Relaxed structures from a DFT study of interstitial C at the Si core of the basal 30° Shockley partial in SiC (P63mc)

They can include metastable forms and reference structures, such as a clean host or a free molecule. Learned potentials proposed many of the starting structures, and made any amorphous part.

The defect in the dipole's cell (C449Si448, charge -2), relaxed in r2SCAN:
897
Lattice="19.1785 -20.1684 -0.681 18.2296 20.1684 0.7312 0 0 12.3107" pbc="T T T"
Si 11.868 0.265 0.041
C 19.046 -2.834 0.139
C 24.473 -2.807 0.131
Si 20.818 -2.201 0.103
C 15.389 -0.331 0.075
C 17.275 -17.958 0.209
Si 20.835 -17.334 0.207
C 20.891 -5.355 0.226
Si 19.105 -4.73 0.215
Si 15.487 -2.22 0.181
Si 26.288 -2.156 0.209
C 15.554 -15.437 0.294
C 20.888 -15.444 0.257
Si 19.112 -14.812 0.268
C 19.14 -12.916 0.294
C 24.501 -12.928 0.318
Si 15.584 -12.294 0.326
Si 20.925 -12.29 0.294
C 15.592 -10.407 0.323
C 20.931 -10.4 0.301
Si 17.369 -9.775 0.299
Si 22.715 -9.761 0.323
C 17.359 -7.882 0.277
C 22.703 -7.862 0.312
Si 15.582 -7.264 0.292
Si 20.919 -7.244 0.275
C 15.559 -5.378 0.262
Si 13.781 -4.759 0.305
Si 24.497 -4.706 0.26
C 13.737 -2.865 0.269
Si 10.25 -2.32 0.335
C 13.806 -12.908 0.363
C 10.258 -10.395 0.423
C 26.288 -10.408 0.392
Si 12.037 -9.78 0.373
C 12.033 -7.896 0.352
Si 10.254 -7.29 0.414
Si 26.284 -7.23 0.414
C 10.25 -5.417 0.419
C 26.285 -5.351 0.397
Si 28.074 -9.768 0.464
C 28.073 -7.869 0.497
Si 8.481 -4.787 0.496
C 8.488 -2.908 0.537
C 31.706 -5.362 0.634
Si 29.93 -4.707 0.591
Si 8.669 0.248 0.594
C 3.228 -2.846 0.679
Si 5.002 -2.223 0.658
C 30.072 -2.821 0.759
Si 31.829 -2.202 0.774
C 5.078 -0.328 0.756
Si 3.328 0.312 0.788
C 31.912 -0.299 0.881
Si 30.165 0.332 0.948
Si 35.43 0.318 0.863
C 3.428 2.202 0.883
Si 7.051 2.789 0.943
C 8.849 2.114 0.991
C 30.212 2.237 1.04
Si 33.74 2.839 0.978
C 7.09 4.684 1.001
Si 5.303 5.339 0.97
Si 7.112 7.863 1.046
Si 28.483 2.954 1.133
Si 10.697 5.3 1.126
Si 32.016 5.367 1.073
C 10.69 7.211 1.131
C 28.492 4.818 1.154
Si 26.712 5.412 1.224
C 26.71 7.294 1.221
Si 12.473 7.853 1.213
Si 28.489 7.897 1.165
C 12.469 9.747 1.229
Si 24.928 10.395 1.223
C 24.932 12.278 1.221
C 24.998 2.244 1.28
Si 23.225 2.857 1.341
C 12.496 4.683 1.259
C 17.862 4.725 1.349
C 23.182 4.75 1.303
Si 16.075 5.349 1.324
Si 21.405 5.369 1.328
C 16.052 7.244 1.286
C 21.384 7.263 1.303
Si 17.828 7.875 1.303
Si 23.155 7.892 1.275
C 17.821 9.763 1.297
C 23.151 9.774 1.262
Si 14.252 10.388 1.272
Si 19.599 10.397 1.294
C 14.266 12.283 1.299
C 19.61 12.29 1.305
Si 12.484 12.919 1.269
Si 17.833 12.913 1.319
Si 23.162 12.906 1.271
C 23.18 14.789 1.305
Si 21.415 15.429 1.347
Si 25.084 0.335 1.373
C 14.337 2.188 1.414
C 19.699 2.216 1.404
Si 12.523 2.787 1.351
Si 17.915 2.836 1.411
C 17.867 14.801 1.358
Si 16.095 15.436 1.366
C 16.166 17.331 1.444
Si 17.94 17.961 1.445
C 23.342 -0.302 1.475
Si 19.8 0.319 1.504
C 18.015 19.858 1.516
Si 23.517 -2.192 1.634
C 18.05 -0.322 1.553
Si 14.449 0.297 1.589
C 19.935 -17.96 1.734
C 16.385 -2.848 1.718
C 21.73 -2.824 1.658
Si 18.143 -2.212 1.664
C 12.659 -0.353 1.688
Si 18.167 -17.332 1.755
C 18.216 -15.442 1.803
Si 16.445 -14.811 1.832
Si 21.792 -14.816 1.804
C 21.817 -12.919 1.832
Si 18.251 -12.293 1.837
C 18.258 -10.405 1.838
Si 20.038 -9.769 1.836
C 14.693 -7.884 1.841
C 20.026 -7.875 1.816
Si 18.247 -7.255 1.808
C 18.219 -5.368 1.766
C 23.58 -5.339 1.801
Si 16.439 -4.742 1.781
Si 21.785 -4.721 1.754
C 27.226 -2.739 1.831
Si 12.826 -2.236 1.801
C 16.471 -12.916 1.857
Si 12.924 -12.282 1.912
Si 23.605 -12.294 1.854
C 12.928 -10.402 1.904
C 23.606 -10.402 1.87
Si 14.702 -9.776 1.864
Si 25.392 -9.765 1.924
C 25.381 -7.869 1.935
Si 12.914 -7.27 1.879
Si 23.599 -7.232 1.856
C 12.893 -5.383 1.861
Si 11.114 -4.761 1.94
Si 27.196 -4.664 1.922
C 11.066 -2.834 1.948
Si 9.366 -9.779 1.97
C 9.364 -7.902 1.959
Si 7.592 -7.28 2.02
C 7.601 -5.403 2.046
Si 28.967 -7.222 2.055
C 28.987 -5.323 2.086
Si 5.842 -4.752 2.109
Si 7.667 -2.26 2.12
Si 32.598 -4.724 2.201
C 5.881 -2.858 2.17
Si 2.356 -2.21 2.232
Si 29.079 -2.176 2.217
C 7.829 -0.368 2.198
C 32.686 -2.831 2.307
Si 34.461 -2.206 2.316
C 2.427 -0.314 2.307
Si 0.672 0.317 2.335
Si 6.028 0.287 2.283
Si 27.635 0.535 2.334
C 34.539 -0.307 2.397
Si 32.774 0.323 2.44
Si 4.345 2.82 2.438
C 29.277 -0.297 2.486
C 6.127 2.174 2.451
C 32.851 2.217 2.516
C 4.395 4.712 2.494
Si 9.781 2.729 2.622
Si 31.093 2.852 2.581
C 9.791 4.645 2.63
C 31.127 4.746 2.619
Si 8.001 5.312 2.565
C 8.008 7.22 2.591
C 27.617 2.362 2.692
Si 29.37 5.409 2.688
C 29.377 7.291 2.697
Si 9.793 7.852 2.661
C 9.789 9.751 2.693
Si 25.85 2.913 2.792
C 25.828 4.791 2.777
Si 13.394 5.33 2.8
Si 24.055 5.393 2.827
C 13.375 7.229 2.767
C 18.72 7.254 2.848
C 24.043 7.281 2.811
Si 15.154 7.866 2.815
Si 20.493 7.883 2.84
Si 25.819 7.899 2.767
C 15.147 9.756 2.817
C 20.488 9.769 2.829
C 25.817 9.775 2.753
Si 11.571 10.394 2.759
Si 16.927 10.393 2.835
Si 22.264 10.4 2.807
C 11.576 12.297 2.792
C 22.272 12.288 2.812
Si 15.159 12.914 2.849
Si 20.5 12.913 2.845
C 26.036 -0.251 2.935
C 11.606 2.135 2.894
C 22.348 2.23 2.895
Si 15.237 2.823 2.941
Si 20.573 2.845 2.927
C 15.188 4.712 2.863
C 20.524 4.736 2.878
Si 18.744 5.36 2.881
C 16.94 12.288 2.854
C 15.196 14.803 2.891
C 20.526 14.799 2.881
Si 18.757 15.434 2.906
Si 22.439 0.331 2.996
C 17.032 2.205 2.96
C 18.811 17.328 2.972
C 15.397 -0.336 3.118
C 20.686 -0.312 3.055
Si 17.143 0.309 3.068
C 19.035 -2.835 3.212
C 24.435 -2.79 3.213
Si 15.486 -2.224 3.245
Si 20.802 -2.202 3.172
Si 26.24 -2.128 3.239
C 17.273 -17.959 3.288
Si 20.837 -17.334 3.283
C 20.889 -15.444 3.335
Si 19.113 -14.812 3.345
C 15.559 -5.379 3.336
C 20.888 -5.357 3.3
Si 19.101 -4.731 3.29
Si 24.478 -4.694 3.338
C 13.738 -2.869 3.325
Si 11.79 0.254 3.29
C 15.553 -15.438 3.372
C 13.806 -12.908 3.442
C 19.14 -12.916 3.372
C 24.499 -12.925 3.396
Si 15.584 -12.293 3.402
Si 20.925 -12.29 3.371
C 15.592 -10.407 3.398
C 20.93 -10.401 3.379
Si 12.037 -9.78 3.449
Si 17.369 -9.775 3.376
Si 22.714 -9.763 3.401
C 12.034 -7.896 3.429
C 17.359 -7.882 3.353
C 22.7 -7.867 3.39
Si 15.582 -7.265 3.369
Si 20.917 -7.245 3.352
C 26.275 -5.312 3.444
Si 13.782 -4.761 3.377
C 10.258 -10.393 3.501
C 26.288 -10.408 3.472
Si 28.071 -9.762 3.541
Si 10.254 -7.291 3.482
Si 26.28 -7.211 3.481
C 10.249 -5.419 3.489
C 28.066 -7.857 3.574
Si 8.478 -4.793 3.585
C 8.476 -2.919 3.648
Si 10.229 -2.318 3.596
C 31.679 -5.35 3.709
Si 29.893 -4.693 3.673
Si 5.005 -2.222 3.728
C 3.231 -2.846 3.751
C 29.945 -2.803 3.78
Si 31.754 -2.195 3.837
C 5.088 -0.327 3.799
Si 3.333 0.311 3.846
Si 8.594 0.263 3.843
Si 35.427 0.317 3.945
C 31.865 -0.297 3.967
Si 30.096 0.336 4.041
C 3.431 2.201 3.958
Si 7.037 2.804 4.029
Si 5.3 5.345 4.049
C 8.813 2.138 4.088
C 30.203 2.233 4.121
Si 33.738 2.838 4.059
C 7.083 4.695 4.081
Si 7.112 7.863 4.126
C 10.217 -0.509 4.158
Si 28.47 2.917 4.221
C 28.485 4.799 4.235
Si 10.699 5.3 4.201
Si 32.016 5.366 4.152
C 10.69 7.212 4.209
Si 28.488 7.9 4.244
C 24.985 2.279 4.346
C 12.501 4.688 4.331
Si 26.713 5.412 4.301
C 26.71 7.295 4.298
Si 12.472 7.856 4.291
C 12.466 9.753 4.307
C 23.151 9.775 4.339
Si 24.928 10.396 4.3
C 24.933 12.279 4.298
Si 12.471 12.929 4.349
Si 23.162 12.906 4.346
Si 25.09 0.388 4.429
Si 12.536 2.797 4.422
Si 23.216 2.869 4.413
C 17.86 4.725 4.427
C 23.176 4.759 4.379
Si 16.073 5.348 4.402
Si 21.401 5.374 4.405
C 16.051 7.244 4.364
C 21.382 7.266 4.38
Si 17.827 7.876 4.381
Si 23.154 7.895 4.352
C 17.82 9.764 4.375
Si 14.249 10.392 4.35
Si 19.598 10.398 4.371
C 14.257 12.29 4.377
C 19.609 12.291 4.383
Si 17.831 12.914 4.398
C 17.863 14.803 4.436
C 23.18 14.79 4.378
Si 16.089 15.437 4.446
Si 21.416 15.43 4.422
C 23.336 -0.283 4.531
C 14.355 2.19 4.486
C 19.695 2.216 4.482
Si 17.911 2.834 4.489
C 16.154 17.331 4.524
Si 17.933 17.961 4.525
C 18.029 -0.321 4.631
Si 19.786 0.318 4.58
C 18.012 19.858 4.596
C 21.695 -2.821 4.723
Si 18.133 -2.211 4.74
Si 23.463 -2.176 4.695
C 12.845 -0.368 4.744
Si 14.534 0.296 4.652
C 19.938 -17.961 4.811
Si 18.168 -17.333 4.832
C 18.216 -5.366 4.843
Si 21.778 -4.717 4.829
C 16.372 -2.845 4.796
C 27.175 -2.726 4.79
C 18.217 -15.441 4.88
Si 16.445 -14.81 4.91
Si 21.79 -14.811 4.883
C 16.47 -12.915 4.935
C 21.817 -12.915 4.91
Si 18.251 -12.292 4.915
Si 23.606 -12.291 4.933
C 18.258 -10.404 4.916
C 23.608 -10.398 4.949
Si 14.707 -9.781 4.942
Si 20.038 -9.768 4.914
C 14.705 -7.897 4.919
C 20.026 -7.874 4.894
Si 18.245 -7.254 4.886
Si 23.597 -7.227 4.931
C 12.927 -5.422 4.939
C 23.569 -5.338 4.873
Si 16.434 -4.74 4.86
Si 12.872 -2.263 4.875
Si 12.923 -12.281 4.989
C 12.928 -10.4 4.981
Si 9.367 -9.776 5.049
Si 25.394 -9.753 5
C 9.367 -7.894 5.037
C 25.383 -7.85 5.008
Si 12.931 -7.29 4.956
Si 11.155 -4.84 5.015
Si 27.169 -4.644 4.997
C 11.166 -3.011 5.018
Si 7.591 -7.281 5.1
Si 28.957 -7.206 5.138
C 7.594 -5.408 5.126
C 28.964 -5.312 5.165
Si 5.833 -4.758 5.188
C 5.849 -2.871 5.25
Si 7.605 -2.252 5.202
Si 32.577 -4.718 5.279
Si 2.363 -2.21 5.309
Si 28.994 -2.164 5.323
C 7.617 -0.358 5.299
C 32.632 -2.827 5.37
Si 34.428 -2.206 5.386
C 2.446 -0.314 5.383
Si 0.68 0.316 5.411
Si 5.931 0.303 5.375
C 29.157 -0.271 5.546
C 34.529 -0.308 5.47
Si 32.763 0.316 5.512
C 6.103 2.188 5.531
Si 4.335 2.832 5.519
C 32.846 2.213 5.593
C 4.389 4.72 5.573
Si 8.002 5.314 5.643
Si 9.8 2.742 5.689
Si 31.086 2.845 5.658
C 9.796 4.653 5.707
C 31.125 4.743 5.696
C 8.008 7.222 5.67
Si 9.792 7.857 5.739
C 27.582 2.372 5.764
Si 29.369 5.411 5.758
C 13.373 7.229 5.846
C 29.377 7.292 5.771
Si 25.819 7.9 5.844
C 9.786 9.759 5.771
C 25.817 9.777 5.831
Si 11.567 10.402 5.837
C 10.245 -0.517 5.898
Si 25.83 2.935 5.863
C 15.187 4.712 5.944
C 25.82 4.806 5.854
Si 13.391 5.328 5.882
Si 24.049 5.401 5.904
C 18.72 7.255 5.925
C 24.041 7.287 5.888
Si 15.152 7.867 5.892
Si 20.493 7.885 5.918
C 15.145 9.758 5.894
C 20.488 9.77 5.907
Si 16.925 10.395 5.913
Si 22.264 10.401 5.885
C 11.567 12.305 5.871
C 16.935 12.29 5.931
C 22.273 12.29 5.89
Si 15.152 12.918 5.927
Si 20.5 12.914 5.922
C 25.905 -0.241 5.958
C 11.637 2.153 5.953
C 17.031 2.205 6.043
C 22.345 2.237 5.972
Si 15.234 2.823 6.022
Si 20.571 2.848 6.004
C 20.522 4.738 5.955
Si 18.743 5.361 5.958
C 15.184 14.808 5.966
C 20.527 14.801 5.958
Si 18.758 15.435 5.983
C 18.814 17.329 6.047
C 20.683 -0.31 6.127
Si 22.433 0.338 6.062
Si 27.574 0.542 6.129
C 24.349 -2.79 6.245
Si 20.791 -2.2 6.248
Si 26.119 -2.113 6.159
C 15.39 -0.331 6.23
Si 11.869 0.264 6.197
Si 17.141 0.31 6.168
C 19.028 -2.835 6.289
Si 15.488 -2.221 6.337
C 17.272 -17.959 6.363
Si 20.836 -17.333 6.362
C 15.552 -15.438 6.448
C 20.889 -15.443 6.413
Si 19.113 -14.811 6.423
C 19.141 -12.915 6.449
Si 20.926 -12.289 6.45
C 17.36 -7.881 6.433
Si 15.582 -7.264 6.448
Si 20.918 -7.243 6.43
C 15.56 -5.378 6.418
C 20.888 -5.354 6.379
Si 19.101 -4.73 6.368
Si 24.471 -4.684 6.409
C 13.738 -2.865 6.425
C 13.805 -12.908 6.519
C 24.502 -12.925 6.474
Si 15.584 -12.293 6.481
C 15.592 -10.407 6.479
C 20.931 -10.399 6.457
C 26.288 -10.4 6.548
Si 12.037 -9.78 6.528
Si 17.369 -9.774 6.455
Si 22.715 -9.758 6.479
C 12.034 -7.896 6.508
C 22.702 -7.86 6.468
C 26.266 -5.285 6.532
Si 13.781 -4.758 6.461
Si 10.251 -2.32 6.491
C 10.258 -10.394 6.578
Si 28.069 -9.749 6.621
Si 10.255 -7.29 6.57
Si 26.28 -7.176 6.561
C 10.251 -5.416 6.574
C 28.061 -7.842 6.655
Si 8.481 -4.787 6.651
C 8.489 -2.908 6.693
Si 8.669 0.248 6.749
C 31.671 -5.346 6.789
Si 29.875 -4.665 6.758
C 3.229 -2.846 6.834
Si 5.003 -2.223 6.814
C 29.883 -2.798 6.893
Si 31.699 -2.207 6.926
C 5.078 -0.328 6.911
Si 3.329 0.312 6.944
C 31.87 -0.305 7.035
Si 35.422 0.317 7.016
C 3.428 2.202 7.038
Si 30.111 0.299 7.121
C 8.848 2.114 7.147
Si 7.051 2.789 7.099
Si 33.735 2.838 7.132
Si 5.304 5.341 7.126
C 30.192 2.225 7.194
C 7.09 4.685 7.157
Si 32.014 5.365 7.228
Si 7.112 7.869 7.203
Si 28.471 2.956 7.29
C 28.487 4.822 7.31
Si 10.697 5.301 7.282
C 10.689 7.214 7.287
Si 28.488 7.897 7.321
C 24.974 2.291 7.42
C 12.496 4.683 7.415
Si 26.708 5.415 7.38
C 16.052 7.245 7.44
C 26.708 7.296 7.377
Si 12.471 7.86 7.368
Si 23.153 7.895 7.431
C 12.464 9.757 7.384
C 23.151 9.776 7.418
Si 14.247 10.395 7.428
Si 19.598 10.398 7.449
Si 24.928 10.396 7.379
C 24.932 12.278 7.377
Si 12.465 12.937 7.43
Si 23.162 12.906 7.426
Si 25.025 0.399 7.498
Si 12.523 2.787 7.506
Si 23.21 2.877 7.492
C 17.862 4.726 7.505
C 23.172 4.764 7.458
Si 16.075 5.35 7.479
Si 21.399 5.376 7.483
C 21.381 7.268 7.458
Si 17.827 7.876 7.459
C 17.82 9.764 7.451
C 14.254 12.292 7.455
C 19.609 12.291 7.46
Si 17.831 12.915 7.474
C 17.862 14.803 7.511
C 23.18 14.789 7.46
Si 16.086 15.438 7.519
Si 21.416 15.429 7.502
C 27.032 -2.648 7.597
C 23.303 -0.284 7.617
C 14.338 2.189 7.57
C 19.7 2.217 7.561
Si 17.915 2.836 7.567
C 16.149 17.331 7.586
Si 17.929 17.962 7.593
C 18.05 -0.322 7.711
Si 14.45 0.297 7.746
Si 19.8 0.319 7.662
C 18.01 19.858 7.668
C 21.683 -2.82 7.804
Si 18.144 -2.211 7.823
Si 23.445 -2.177 7.763
C 12.661 -0.353 7.844
C 19.934 -17.96 7.888
Si 18.166 -17.332 7.908
C 18.221 -5.366 7.923
Si 16.44 -4.741 7.938
Si 21.779 -4.714 7.91
C 16.386 -2.848 7.876
C 18.216 -15.441 7.957
Si 16.445 -14.81 7.986
Si 21.793 -14.814 7.96
C 16.471 -12.916 8.012
C 21.82 -12.916 7.987
Si 18.251 -12.292 7.992
Si 23.608 -12.288 8.01
C 18.259 -10.403 7.993
C 23.61 -10.393 8.026
Si 14.702 -9.776 8.02
Si 20.039 -9.767 7.992
C 14.694 -7.884 7.997
C 20.028 -7.872 7.973
Si 12.914 -7.27 8.034
Si 18.248 -7.253 7.964
Si 23.599 -7.217 8.011
C 12.893 -5.382 8.017
C 23.574 -5.327 7.958
Si 12.827 -2.236 7.957
Si 12.923 -12.283 8.067
C 12.927 -10.402 8.059
Si 9.366 -9.78 8.126
Si 25.396 -9.744 8.077
C 9.364 -7.902 8.114
C 25.386 -7.836 8.087
Si 11.115 -4.761 8.096
Si 27.175 -4.488 8.12
C 11.067 -2.834 8.104
Si 7.592 -7.28 8.176
Si 28.95 -7.177 8.217
C 7.601 -5.403 8.201
C 28.963 -5.279 8.255
Si 5.842 -4.752 8.265
C 5.881 -2.858 8.325
Si 7.667 -2.26 8.275
Si 32.587 -4.721 8.352
C 32.662 -2.829 8.43
Si 2.354 -2.21 8.384
C 7.829 -0.368 8.353
Si 6.028 0.287 8.439
Si 34.441 -2.206 8.451
C 2.426 -0.314 8.46
C 34.53 -0.308 8.545
Si 0.671 0.317 8.487
Si 27.609 0.538 8.481
Si 28.81 -2.204 8.647
Si 32.761 0.319 8.587
C 6.127 2.174 8.606
Si 4.345 2.821 8.593
C 4.395 4.713 8.649
C 29.236 -0.299 8.671
C 32.846 2.216 8.666
Si 31.084 2.845 8.73
Si 8.001 5.314 8.72
C 8.008 7.223 8.746
C 27.603 2.369 8.846
Si 9.78 2.729 8.777
C 9.791 4.646 8.784
C 31.124 4.743 8.772
Si 29.368 5.408 8.842
Si 9.792 7.859 8.816
C 9.786 9.76 8.846
Si 25.841 2.913 8.949
C 25.822 4.793 8.935
C 13.375 7.23 8.92
C 29.376 7.29 8.853
Si 25.818 7.898 8.923
C 25.816 9.775 8.909
Si 11.565 10.407 8.915
Si 26.095 -2.043 9.04
C 25.955 -0.171 9.012
C 11.606 2.135 9.049
C 15.189 4.712 9.019
C 20.523 4.737 9.035
Si 13.394 5.331 8.955
Si 18.744 5.36 9.037
Si 24.052 5.396 8.983
C 18.72 7.254 9.003
C 24.041 7.283 8.966
Si 15.154 7.867 8.969
Si 20.493 7.884 8.997
C 15.147 9.757 8.969
C 20.488 9.77 8.985
Si 16.927 10.394 8.99
Si 22.264 10.4 8.963
C 11.563 12.311 8.952
C 16.939 12.289 9.008
C 22.272 12.289 8.968
Si 15.156 12.917 9.003
Si 20.499 12.913 9
C 15.192 14.805 9.042
C 20.525 14.8 9.035
C 17.034 2.205 9.116
C 22.351 2.235 9.056
Si 15.237 2.824 9.097
Si 20.575 2.847 9.086
Si 18.756 15.434 9.058
C 18.808 17.328 9.12
C 20.689 -0.309 9.219
Si 17.146 0.309 9.227
Si 22.441 0.335 9.158
C 24.366 -2.772 9.321
Si 20.809 -2.199 9.34
C 15.399 -0.335 9.275
C 17.273 -17.958 9.439
Si 20.837 -17.334 9.437
C 19.04 -2.833 9.377
Si 15.489 -2.224 9.403
Si 11.79 0.254 9.445
C 15.553 -15.437 9.525
C 20.889 -15.443 9.489
Si 19.113 -14.811 9.5
C 19.141 -12.915 9.526
Si 20.926 -12.289 9.527
C 20.931 -10.399 9.534
Si 17.369 -9.775 9.532
C 17.36 -7.882 9.509
C 22.703 -7.859 9.546
Si 15.583 -7.264 9.525
Si 20.92 -7.241 9.51
C 15.56 -5.378 9.493
C 20.891 -5.351 9.462
Si 13.783 -4.761 9.533
Si 19.104 -4.729 9.45
Si 24.484 -4.669 9.494
C 13.74 -2.869 9.482
C 13.806 -12.908 9.596
C 24.5 -12.923 9.551
Si 15.584 -12.293 9.557
C 15.592 -10.407 9.553
C 26.288 -10.402 9.624
Si 12.037 -9.78 9.604
Si 22.715 -9.758 9.556
C 12.034 -7.896 9.585
Si 10.254 -7.291 9.638
Si 26.281 -7.175 9.64
C 10.249 -5.419 9.644
C 26.278 -5.264 9.637
C 10.257 -10.394 9.656
Si 28.069 -9.753 9.694
C 28.063 -7.848 9.731
Si 8.478 -4.793 9.74
Si 29.921 -4.668 9.833
C 8.476 -2.919 9.803
Si 10.229 -2.318 9.751
C 31.701 -5.362 9.867
C 3.228 -2.846 9.905
C 27.485 -2.611 9.944
Si 5.003 -2.222 9.882
C 30.101 -2.814 10.008
Si 31.814 -2.197 10.002
C 5.087 -0.327 9.954
Si 3.332 0.311 10
Si 8.594 0.263 9.999
C 31.884 -0.293 10.124
Si 35.428 0.317 10.092
C 3.43 2.201 10.112
Si 30.102 0.326 10.187
C 8.813 2.138 10.243
Si 7.037 2.805 10.184
Si 33.737 2.839 10.207
C 7.082 4.695 10.236
Si 5.3 5.346 10.204
C 10.217 -0.508 10.313
C 30.205 2.231 10.276
Si 32.016 5.366 10.304
Si 7.112 7.868 10.279
Si 28.471 2.911 10.37
C 28.485 4.795 10.391
Si 10.699 5.301 10.355
C 10.691 7.212 10.361
Si 12.473 7.856 10.443
Si 28.487 7.899 10.399
C 24.995 2.26 10.517
C 12.501 4.688 10.485
C 23.18 4.753 10.537
Si 26.712 5.406 10.457
C 16.051 7.243 10.518
C 21.383 7.264 10.535
C 26.709 7.291 10.455
Si 17.827 7.875 10.536
Si 23.155 7.893 10.509
C 12.468 9.751 10.457
C 17.82 9.763 10.529
C 23.151 9.775 10.495
Si 14.251 10.39 10.504
Si 19.598 10.397 10.527
Si 24.928 10.396 10.456
C 14.264 12.284 10.531
C 19.61 12.29 10.538
C 24.932 12.279 10.453
Si 12.48 12.927 10.504
Si 23.162 12.906 10.502
C 23.18 14.79 10.533
Si 25.114 0.354 10.588
C 14.354 2.19 10.641
C 19.698 2.215 10.641
Si 12.536 2.797 10.577
Si 17.913 2.834 10.646
Si 23.226 2.861 10.575
C 17.861 4.724 10.583
Si 16.074 5.348 10.557
Si 21.405 5.37 10.561
Si 17.832 12.914 10.552
C 17.865 14.802 10.589
Si 16.091 15.436 10.596
Si 21.415 15.43 10.577
C 23.355 -0.286 10.701
Si 19.794 0.318 10.743
C 16.154 17.332 10.663
Si 17.933 17.961 10.671
C 18.013 19.858 10.747
C 18.034 -0.32 10.792
Si 14.534 0.296 10.807
C 21.732 -2.816 10.898
Si 18.139 -2.21 10.902
Si 23.521 -2.172 10.864
C 12.845 -0.368 10.899
C 19.937 -17.961 10.965
Si 18.167 -17.333 10.986
C 18.217 -15.442 11.035
Si 21.789 -14.811 11.038
C 20.026 -7.873 11.05
Si 18.246 -7.254 11.042
C 18.218 -5.365 11.001
C 23.578 -5.328 11.035
Si 16.435 -4.739 11.016
Si 21.788 -4.713 10.991
C 16.377 -2.844 10.955
Si 12.872 -2.263 11.03
Si 16.445 -14.811 11.064
C 16.47 -12.915 11.09
C 21.817 -12.915 11.065
Si 12.924 -12.282 11.144
Si 18.251 -12.292 11.07
Si 23.606 -12.291 11.088
C 12.928 -10.401 11.137
C 18.258 -10.404 11.071
C 23.609 -10.397 11.103
Si 14.707 -9.782 11.097
Si 20.039 -9.768 11.069
C 14.704 -7.897 11.074
Si 12.931 -7.29 11.112
Si 23.602 -7.222 11.088
C 12.927 -5.422 11.094
Si 9.367 -9.776 11.204
Si 25.395 -9.753 11.152
C 9.367 -7.894 11.193
C 25.386 -7.851 11.164
Si 11.154 -4.84 11.17
Si 27.257 -4.704 11.216
C 11.166 -3.011 11.173
Si 7.59 -7.281 11.255
Si 28.986 -7.236 11.288
C 7.593 -5.408 11.281
C 29.028 -5.368 11.323
Si 5.832 -4.758 11.343
Si 32.605 -4.723 11.427
C 5.848 -2.871 11.405
C 27.512 -2.877 11.394
Si 7.604 -2.252 11.357
C 32.709 -2.831 11.533
Si 2.362 -2.21 11.462
Si 34.47 -2.206 11.543
C 7.616 -0.358 11.454
C 2.445 -0.314 11.537
Si 5.931 0.303 11.53
Si 29.208 -2.19 11.55
C 34.547 -0.307 11.624
Si 0.68 0.315 11.565
C 29.218 -0.282 11.729
Si 32.785 0.325 11.656
C 6.103 2.188 11.686
C 32.854 2.219 11.746
Si 4.334 2.832 11.673
C 4.389 4.72 11.727
Si 9.799 2.742 11.844
Si 31.095 2.852 11.804
C 31.128 4.747 11.849
Si 8.002 5.313 11.797
C 8.008 7.222 11.823
C 27.6 2.352 11.922
C 9.796 4.653 11.861
Si 29.371 5.41 11.911
C 29.377 7.291 11.927
Si 9.793 7.854 11.892
C 9.79 9.754 11.922
Si 25.844 2.912 12.026
C 25.825 4.79 12.015
Si 13.392 5.327 12.036
C 13.374 7.227 11.999
C 24.043 7.281 12.044
Si 15.153 7.865 12.047
Si 25.819 7.898 12
C 15.147 9.754 12.048
C 25.817 9.776 11.986
Si 11.576 10.389 11.991
Si 22.264 10.4 12.04
C 11.589 12.282 12.027
C 22.273 12.29 12.045
C 10.245 -0.517 12.053
C 25.972 -0.306 12.13
C 11.637 2.153 12.108
C 22.355 2.229 12.133
C 15.187 4.712 12.1
C 20.526 4.735 12.112
Si 18.745 5.359 12.114
Si 24.055 5.393 12.06
C 18.721 7.254 12.08
Si 20.494 7.882 12.074
C 20.488 9.768 12.062
Si 16.928 10.392 12.067
C 16.942 12.286 12.086
Si 15.161 12.913 12.08
Si 20.5 12.913 12.077
C 15.202 14.8 12.122
C 20.527 14.8 12.113
Si 18.758 15.435 12.137
Si 22.457 0.33 12.228
C 17.03 2.205 12.198
Si 15.233 2.823 12.177
Si 20.577 2.844 12.163
C 18.812 17.329 12.2
C 20.7 -0.311 12.291
Si 17.141 0.31 12.323
Si 27.616 0.519 12.28
